Relaxed crystal structures

Tb3GaTe2 (Immm), relaxed in r2SCAN:
{"group": "Immm", "cell": {"a": 4.235, "b": 6.093, "c": 13.233}, "sites": [["Tb", "2a", 0, 0, 0], ["Tb", "4i", 0, 0, 0.3493], ["Ga", "2d", 0.5, 0, 0.5], ["Te", "4j", 0.5, 0, 0.1731]]}

Tb3GaTe2 (C2/m), relaxed in r2SCAN:
{"group": "C2/m", "cell": {"a": 7.456, "b": 12.909, "c": 7.559, "beta": 109.2}, "sites": [["Ga", "4g", 0, 0.168, 0], ["Te", "2b", 0, 0.5, 0], ["Te", "2c", 0, 0, 0.5], ["Te", "4h", 0, 0.66, 0.5], ["Tb", "4i", 0.2238, 0, 0.2249], ["Tb", "8j", 0.252, 0.3247, 0.2293]]}
